Relaxed structures from a DFT study of the reaction SiH3(NiPr2) → SiH3* + NiPr2* (dissociative adsorption) on bare Ir(111)

They can include metastable forms and reference structures, such as a clean host or a free molecule. Learned potentials proposed many of the starting structures, and made any amorphous part.

A slab (C6H17Ir64NSi), relaxed in r2SCAN+rVV10 with the first 32 atoms held:
89
Lattice="10.8437 0 0 -5.4218 9.3909 0 0 0 25" pbc="T T F"
Ir 0 1.565 6
Ir 2.711 1.565 6
Ir 5.422 1.565 6
Ir 8.133 1.565 6
Ir -1.356 3.913 6
Ir 1.356 3.913 6
Ir 4.066 3.913 6
Ir 6.777 3.913 6
Ir -2.711 6.261 6
Ir 0 6.261 6
Ir 2.711 6.261 6
Ir 5.422 6.261 6
Ir -4.066 8.608 6
Ir -1.356 8.608 6
Ir 1.356 8.608 6
Ir 4.066 8.608 6
Ir 1.356 0.783 8.214
Ir 4.066 0.783 8.214
Ir 6.777 0.783 8.214
Ir 9.488 0.783 8.214
Ir 0 3.13 8.214
Ir 2.711 3.13 8.214
Ir 5.422 3.13 8.214
Ir 8.133 3.13 8.214
Ir -1.356 5.478 8.214
Ir 1.356 5.478 8.214
Ir 4.066 5.478 8.214
Ir 6.777 5.478 8.214
Ir -2.711 7.826 8.214
Ir 0 7.826 8.214
Ir 2.711 7.826 8.214
Ir 5.422 7.826 8.214
Ir 0.001 0.012 10.389
Ir 2.713 0.039 10.443
Ir 1.366 2.342 10.415
Ir 6.77 2.348 10.388
Ir -1.347 2.359 10.39
Ir 4.051 2.351 10.403
Ir -2.701 4.701 10.381
Ir 0.003 4.701 10.409
Ir 2.696 4.694 10.394
Ir 5.412 4.692 10.385
Ir -1.357 7.041 10.387
Ir 1.337 7.033 10.406
Ir 4.052 7.04 10.39
Ir -4.062 7.051 10.384
Ir -0.008 9.388 10.386
Ir 2.702 9.389 10.386
Ir -0.022 1.554 12.562
Ir 5.441 1.571 12.559
Ir 8.136 1.57 12.565
Ir -1.397 3.901 12.576
Ir 1.372 3.906 12.62
Ir 4.079 3.942 12.557
Ir 6.776 3.917 12.563
Ir -2.735 6.255 12.557
Ir 2.74 6.284 12.568
Ir 5.423 6.26 12.565
Ir -4.09 8.583 12.56
Ir -1.345 8.601 12.553
Ir 1.373 8.633 12.565
Ir 4.063 8.609 12.566
Ir 2.711 1.549 12.774
Ir -0.017 6.305 12.781
H -0.285 6.768 14.29
H 4.868 1.544 14.57
Si 0.628 4.9 14.581
N 2.822 1.462 14.718
H 0.782 1.476 14.835
H -3.835 8.479 14.953
H 3.984 3.799 15.252
C 4.111 1.637 15.394
H -0.479 4.319 15.405
C 1.611 1.195 15.511
H 1.586 5.459 15.585
C -4.016 9.106 15.838
H -1.045 8.94 15.89
C 4.338 3.038 15.958
H 5.41 3.191 16.1
H -5.051 8.946 16.147
C 4.481 0.526 16.368
H 1.587 3.115 16.541
H -3.353 8.758 16.631
H 5.526 0.656 16.654
C 1.457 2.056 16.762
H 3.836 3.189 16.913
H 0.445 1.912 17.145
H 3.88 0.543 17.278
H 2.154 1.777 17.553
